Relaxed structures from a DFT study of MoO2Br2 adsorbed on Mo(110) precovered with 10.7 Si per nm²

They can include metastable forms and reference structures, such as a clean host or a free molecule. Learned potentials proposed many of the starting structures, and made any amorphous part.

A slab (Br2Mo65O2Si12), relaxed in rev-vdW-DF2 with the first 32 atoms held:
81
Lattice="10.9074 0 0 -3.6358 10.2836 0 0 0 25" pbc="T T F"
Mo 0 0 6
Mo 2.727 0 6
Mo 5.454 0 6
Mo 8.181 0 6
Mo -0.909 2.571 6
Mo 1.818 2.571 6
Mo 4.545 2.571 6
Mo 7.272 2.571 6
Mo -1.818 5.142 6
Mo 0.909 5.142 6
Mo 3.636 5.142 6
Mo 6.363 5.142 6
Mo -2.727 7.713 6
Mo 0 7.713 6
Mo 2.727 7.713 6
Mo 5.454 7.713 6
Mo 0.909 1.285 8.226
Mo 3.636 1.285 8.226
Mo 6.363 1.285 8.226
Mo 9.089 1.285 8.226
Mo 0 3.856 8.226
Mo 2.727 3.856 8.226
Mo 5.454 3.856 8.226
Mo 8.181 3.856 8.226
Mo -0.909 6.427 8.226
Mo 1.818 6.427 8.226
Mo 4.545 6.427 8.226
Mo 7.272 6.427 8.226
Mo -1.818 8.998 8.226
Mo 0.909 8.998 8.226
Mo 3.636 8.998 8.226
Mo 6.363 8.998 8.226
Mo 2.745 0.011 10.404
Mo 8.181 0.001 10.446
Mo 1.814 2.588 10.43
Mo 9.993 2.571 10.447
Mo 0.889 5.142 10.444
Mo 0.017 7.717 10.433
Mo 2.729 7.696 10.434
Mo 8.177 7.709 10.422
Mo 4.561 2.566 10.451
Mo 7.266 2.563 10.468
Mo 3.647 5.144 10.486
Mo 6.37 5.144 10.466
Mo 9.078 5.137 10.5
Mo 5.459 7.707 10.467
Mo -3.629 10.279 10.465
Mo 1.823 10.266 10.492
Mo 0.952 1.291 12.643
Mo 3.611 1.318 12.595
Mo 9.067 1.256 12.605
Mo 5.502 3.813 12.641
Mo 1.756 6.431 12.629
Mo 3.669 8.929 12.59
Mo -1.735 8.993 12.555
Mo -0.046 3.769 12.686
Mo 2.66 3.861 12.659
Mo -0.88 6.49 12.666
Mo 7.264 6.502 12.67
Mo 0.931 9.031 12.741
Mo 6.406 1.333 12.822
Mo 8.18 3.903 12.76
Mo 4.521 6.393 12.776
Mo 6.418 9.018 12.766
Si 4.58 10.08 14.517
Si 2.521 0.026 14.635
Si 3.99 2.922 14.589
Si 0.623 5.208 14.638
Si 6.197 5.278 14.551
Si -2.66 7.949 14.65
Si 2.633 7.871 14.604
Si 9.628 2.567 14.697
Si 10.743 0.411 14.772
Si 4.934 0.538 14.799
Si -1.959 5.606 14.809
Si 3.038 5.468 14.854
Mo 6.327 2.763 15.515
O 8.244 2.73 15.662
O 6.152 4.691 16.084
Br 4.452 9.796 16.757
Br 5.549 2.291 17.816

A slab (Br2Mo65O2Si12), relaxed in rev-vdW-DF2 with the first 32 atoms held:
81
Lattice="10.9074 0 0 -3.6358 10.2836 0 0 0 25" pbc="T T F"
Mo 0 0 6
Mo 2.727 0 6
Mo 5.454 0 6
Mo 8.181 0 6
Mo -0.909 2.571 6
Mo 1.818 2.571 6
Mo 4.545 2.571 6
Mo 7.272 2.571 6
Mo -1.818 5.142 6
Mo 0.909 5.142 6
Mo 3.636 5.142 6
Mo 6.363 5.142 6
Mo -2.727 7.713 6
Mo 0 7.713 6
Mo 2.727 7.713 6
Mo 5.454 7.713 6
Mo 0.909 1.285 8.226
Mo 3.636 1.285 8.226
Mo 6.363 1.285 8.226
Mo 9.089 1.285 8.226
Mo 0 3.856 8.226
Mo 2.727 3.856 8.226
Mo 5.454 3.856 8.226
Mo 8.181 3.856 8.226
Mo -0.909 6.427 8.226
Mo 1.818 6.427 8.226
Mo 4.545 6.427 8.226
Mo 7.272 6.427 8.226
Mo -1.818 8.998 8.226
Mo 0.909 8.998 8.226
Mo 3.636 8.998 8.226
Mo 6.363 8.998 8.226
Mo 2.745 0.005 10.399
Mo 1.815 2.585 10.416
Mo 4.559 2.559 10.434
Mo 9.99 2.581 10.438
Mo 0.899 5.146 10.434
Mo 0.017 7.713 10.437
Mo 2.726 7.695 10.447
Mo 8.169 7.705 10.428
Mo 4.538 10.279 10.44
Mo 7.277 2.582 10.478
Mo 3.64 5.144 10.479
Mo 6.379 5.143 10.483
Mo 9.078 5.142 10.499
Mo 5.454 7.708 10.486
Mo -3.629 10.273 10.453
Mo 1.824 10.26 10.491
Mo 9.113 1.273 12.547
Mo -1.747 8.995 12.54
Mo 0.951 1.277 12.637
Mo 3.597 1.314 12.584
Mo -0.04 3.789 12.626
Mo 5.469 3.82 12.618
Mo 2.679 3.859 12.649
Mo 3.67 8.94 12.632
Mo 1.746 6.423 12.655
Mo -0.899 6.478 12.677
Mo 7.268 6.472 12.709
Mo 0.921 9.017 12.74
Mo 6.393 1.312 12.782
Mo 4.5 6.401 12.777
Mo 6.401 9.015 12.769
Mo 8.099 3.868 12.915
Si 8.145 0.03 14.46
Si 2.472 0.04 14.627
Si 9.858 2.632 14.637
Si 4.038 2.924 14.571
Si 6.052 5.324 14.555
Si 2.654 7.84 14.641
Si 0.468 5.216 14.651
Si -2.736 8.098 14.656
Si 10.716 0.413 14.787
Si 4.886 0.527 14.763
Si 2.912 5.409 14.882
Si -1.998 5.854 14.93
O 8.27 3.199 15.031
Mo 6.318 2.678 15.505
O 6.178 4.641 16.031
Br 7.7 0.478 16.697
Br 5.207 2.475 17.762

A slab (Br2Mo65O2Si12, net moment 0.8 μB), relaxed in rev-vdW-DF2 with the first 32 atoms held:
81
Lattice="10.9074 0 0 -3.6358 10.2836 0 0 0 25" pbc="T T F"
Mo 0 0 6
Mo 2.727 0 6
Mo 5.454 0 6
Mo 8.181 0 6
Mo -0.909 2.571 6
Mo 1.818 2.571 6
Mo 4.545 2.571 6
Mo 7.272 2.571 6
Mo -1.818 5.142 6
Mo 0.909 5.142 6
Mo 3.636 5.142 6
Mo 6.363 5.142 6
Mo -2.727 7.713 6
Mo 0 7.713 6
Mo 2.727 7.713 6
Mo 5.454 7.713 6
Mo 0.909 1.285 8.226
Mo 3.636 1.285 8.226
Mo 6.363 1.285 8.226
Mo 9.089 1.285 8.226
Mo 0 3.856 8.226
Mo 2.727 3.856 8.226
Mo 5.454 3.856 8.226
Mo 8.181 3.856 8.226
Mo -0.909 6.427 8.226
Mo 1.818 6.427 8.226
Mo 4.545 6.427 8.226
Mo 7.272 6.427 8.226
Mo -1.818 8.998 8.226
Mo 0.909 8.998 8.226
Mo 3.636 8.998 8.226
Mo 6.363 8.998 8.226
Mo 8.184 0.007 10.427
Mo -0.902 2.563 10.427
Mo 1.827 2.555 10.436
Mo 4.543 2.558 10.42
Mo 7.282 2.584 10.426
Mo 0.917 5.147 10.424
Mo 6.358 5.152 10.43
Mo 8.175 7.704 10.438
Mo 2.737 0 10.463
Mo -1.813 5.15 10.484
Mo 3.633 5.144 10.484
Mo -0.005 7.715 10.465
Mo 2.716 7.707 10.461
Mo 5.442 7.719 10.471
Mo -3.629 10.269 10.495
Mo 1.824 10.279 10.487
Mo 9.06 1.325 12.609
Mo 0.052 3.824 12.555
Mo 5.496 3.828 12.554
Mo 7.224 6.45 12.617
Mo -1.78 8.932 12.616
Mo 3.689 8.979 12.618
Mo 3.629 1.335 12.67
Mo 6.395 1.321 12.671
Mo 2.705 3.833 12.677
Mo 8.181 3.862 12.72
Mo -0.917 6.403 12.745
Mo 1.76 6.429 12.65
Mo 6.35 8.983 12.724
Mo 0.884 1.277 12.756
Mo 4.536 6.396 12.803
Mo 0.915 9.006 12.804
Si 2.493 0.069 14.49
Si 2.783 7.763 14.53
Si 7.951 0.111 14.597
Si -0.985 2.832 14.626
Si 0.731 5.084 14.646
Si 6.229 5.052 14.606
Si 8.07 7.839 14.622
Si 4.47 2.867 14.675
Si 10.348 0.424 14.828
Si 5.235 0.483 14.757
Si 3.176 5.182 14.806
Si 8.604 5.44 14.842
O 2.628 8.049 16.14
Br 2.497 0.262 16.842
Mo 1.263 9.271 16.805
Br -0.123 7.274 17.336
O 1.922 10.098 18.099

A slab (Br2Mo65O2Si12), relaxed in rev-vdW-DF2 with the first 32 atoms held:
81
Lattice="10.9074 0 0 -3.6358 10.2836 0 0 0 25" pbc="T T F"
Mo 0 0 6
Mo 2.727 0 6
Mo 5.454 0 6
Mo 8.181 0 6
Mo -0.909 2.571 6
Mo 1.818 2.571 6
Mo 4.545 2.571 6
Mo 7.272 2.571 6
Mo -1.818 5.142 6
Mo 0.909 5.142 6
Mo 3.636 5.142 6
Mo 6.363 5.142 6
Mo -2.727 7.713 6
Mo 0 7.713 6
Mo 2.727 7.713 6
Mo 5.454 7.713 6
Mo 0.909 1.285 8.226
Mo 3.636 1.285 8.226
Mo 6.363 1.285 8.226
Mo 9.089 1.285 8.226
Mo 0 3.856 8.226
Mo 2.727 3.856 8.226
Mo 5.454 3.856 8.226
Mo 8.181 3.856 8.226
Mo -0.909 6.427 8.226
Mo 1.818 6.427 8.226
Mo 4.545 6.427 8.226
Mo 7.272 6.427 8.226
Mo -1.818 8.998 8.226
Mo 0.909 8.998 8.226
Mo 3.636 8.998 8.226
Mo 6.363 8.998 8.226
Mo 8.19 0.012 10.424
Mo -0.911 2.575 10.428
Mo 1.819 2.553 10.422
Mo 4.546 2.562 10.42
Mo 0.928 5.153 10.435
Mo 8.174 7.711 10.435
Mo -0.902 10.271 10.439
Mo 7.262 2.572 10.456
Mo 3.641 5.143 10.493
Mo 9.085 5.14 10.471
Mo 6.364 5.155 10.451
Mo 0.015 7.709 10.468
Mo 2.72 7.697 10.476
Mo 5.44 7.714 10.466
Mo 1.828 10.271 10.491
Mo 7.27 10.28 10.482
Mo 0.059 3.835 12.537
Mo 3.604 1.27 12.594
Mo 9.055 1.335 12.603
Mo 5.506 3.831 12.609
Mo 7.239 6.461 12.623
Mo -1.774 8.958 12.598
Mo 3.702 9.006 12.594
Mo 0.912 1.306 12.715
Mo 6.373 1.302 12.715
Mo 2.759 3.792 12.676
Mo -0.908 6.439 12.687
Mo 6.381 9.031 12.738
Mo 8.189 3.879 12.757
Mo 1.776 6.437 12.765
Mo 4.537 6.427 12.789
Mo 0.922 9.003 12.793
Si 2.496 0.026 14.63
Si 7.999 0.079 14.603
Si 4.451 2.707 14.564
Si -0.956 2.796 14.581
Si 6.064 5.221 14.624
Si 2.949 7.819 14.554
Si 8.023 7.92 14.615
Si 0.132 5.187 14.745
Si 4.934 0.378 14.834
Si 10.413 0.444 14.813
Si 2.515 4.975 14.817
Si 8.594 5.582 14.809
O 3.459 7.685 16.12
O 3.208 5.059 16.293
Mo 4.761 6.251 16.384
Br 6.563 7.952 16.862
Br 5.63 4.832 18.166

A slab (Br2Mo65O2Si12, net moment 0.6 μB), relaxed in rev-vdW-DF2 with the first 32 atoms held:
81
Lattice="10.9074 0 0 -3.6358 10.2836 0 0 0 25" pbc="T T F"
Mo 0 0 6
Mo 2.727 0 6
Mo 5.454 0 6
Mo 8.181 0 6
Mo -0.909 2.571 6
Mo 1.818 2.571 6
Mo 4.545 2.571 6
Mo 7.272 2.571 6
Mo -1.818 5.142 6
Mo 0.909 5.142 6
Mo 3.636 5.142 6
Mo 6.363 5.142 6
Mo -2.727 7.713 6
Mo 0 7.713 6
Mo 2.727 7.713 6
Mo 5.454 7.713 6
Mo 0.909 1.285 8.226
Mo 3.636 1.285 8.226
Mo 6.363 1.285 8.226
Mo 9.089 1.285 8.226
Mo 0 3.856 8.226
Mo 2.727 3.856 8.226
Mo 5.454 3.856 8.226
Mo 8.181 3.856 8.226
Mo -0.909 6.427 8.226
Mo 1.818 6.427 8.226
Mo 4.545 6.427 8.226
Mo 7.272 6.427 8.226
Mo -1.818 8.998 8.226
Mo 0.909 8.998 8.226
Mo 3.636 8.998 8.226
Mo 6.363 8.998 8.226
Mo 2.733 0 10.425
Mo 8.181 0.005 10.423
Mo 4.523 2.568 10.43
Mo 9.992 2.56 10.433
Mo 6.367 5.153 10.421
Mo -2.715 7.705 10.426
Mo 5.458 7.715 10.437
Mo 5.458 0.002 10.478
Mo 1.808 2.572 10.457
Mo 7.271 2.575 10.451
Mo -1.808 5.134 10.491
Mo 0.92 5.149 10.469
Mo 3.63 5.148 10.505
Mo 0.016 7.701 10.472
Mo 2.725 7.701 10.453
Mo -3.634 10.282 10.488
Mo 5.515 3.812 12.542
Mo 3.581 1.323 12.613
Mo 9.038 1.291 12.61
Mo 0.025 3.793 12.6
Mo 7.243 6.471 12.591
Mo -1.768 8.961 12.563
Mo 3.686 8.962 12.568
Mo 0.896 1.26 12.745
Mo 6.362 1.302 12.712
Mo 8.168 3.844 12.729
Mo 4.566 6.43 12.734
Mo 0.897 9.025 12.732
Mo 6.364 9.001 12.719
Mo 2.724 3.863 12.791
Mo -0.911 6.415 12.771
Mo 1.802 6.477 12.766
Si 0.703 5.082 14.536
Si 6.238 5.168 14.549
Si 7.936 0.017 14.618
Si 4.449 2.716 14.595
Si 9.884 2.683 14.594
Si 8.083 7.957 14.614
Si 2.581 8.148 14.628
Si -1.087 10.228 14.609
Si 4.975 0.345 14.817
Si 3.742 5.139 14.774
Si 8.579 5.578 14.829
Si 10.37 0.304 14.853
O 3.409 5.594 16.316
Mo 2.273 7.105 16.836
Br 0.607 4.736 16.85
Br 0.044 8.141 17.194
O 3.245 8.014 17.85
